Relaxed crystal structures

Ta4GaSi (P4/mcc), relaxed in r2SCAN:
{"group": "P4/mcc", "cell": {"a": 6.221, "c": 5.08}, "sites": [["Ta", "8m", 0.1664, 0.3461, 0], ["Ga", "2a", 0, 0, 0.25], ["Si", "2c", 0.5, 0.5, 0.25]]}

Ta5SiB2 (I4/mcm), relaxed in r2SCAN:
{"group": "I4/mcm", "cell": {"a": 6.214, "c": 11.557}, "sites": [["Ta", "4c", 0, 0, 0], ["Ta", "16l", 0.1676, 0.6676, 0.1389], ["Si", "4a", 0, 0, 0.25], ["B", "8h", 0.3825, 0.8825, 0]]}

Ta6Co16Si7 (Fm-3m), relaxed in r2SCAN:
{"group": "Fm-3m", "cell": {"a": 11.122}, "sites": [["Ta", "24e", 0.2968, 0, 0], ["Co", "32f", 0.1183, 0.1183, 0.1183], ["Co", "32f", 0.3295, 0.3295, 0.3295], ["Si", "4a", 0, 0, 0], ["Si", "24d", 0, 0.25, 0.25]]}

Ta2CoSi2 (C2/m), relaxed in r2SCAN:
{"group": "C2/m", "cell": {"a": 9.585, "b": 3.675, "c": 9.029, "beta": 118.84}, "sites": [["Ta", "4i", 0.0152, 0, 0.1792], ["Ta", "4i", 0.1919, 0, 0.6027], ["Co", "4i", 0.286, 0, 0.1343], ["Si", "4i", 0.357, 0, 0.9322], ["Si", "4i", 0.4821, 0, 0.6195]]}

Ta5Si3 (I4/mcm), relaxed in r2SCAN:
{"group": "I4/mcm", "cell": {"a": 9.957, "c": 5.094}, "sites": [["Ta", "4b", 0, 0.5, 0.25], ["Ta", "16k", 0.075, 0.2198, 0], ["Si", "4a", 0, 0, 0.25], ["Si", "8h", 0.1653, 0.6653, 0]]}

Ta4GaSi (I422), relaxed in r2SCAN:
{"group": "I422", "cell": {"a": 6.219, "c": 5.084}, "sites": [["Ta", "8j", 0.1602, 0.6602, 0.25], ["Ga", "2a", 0, 0, 0], ["Si", "2b", 0, 0, 0.5]]}
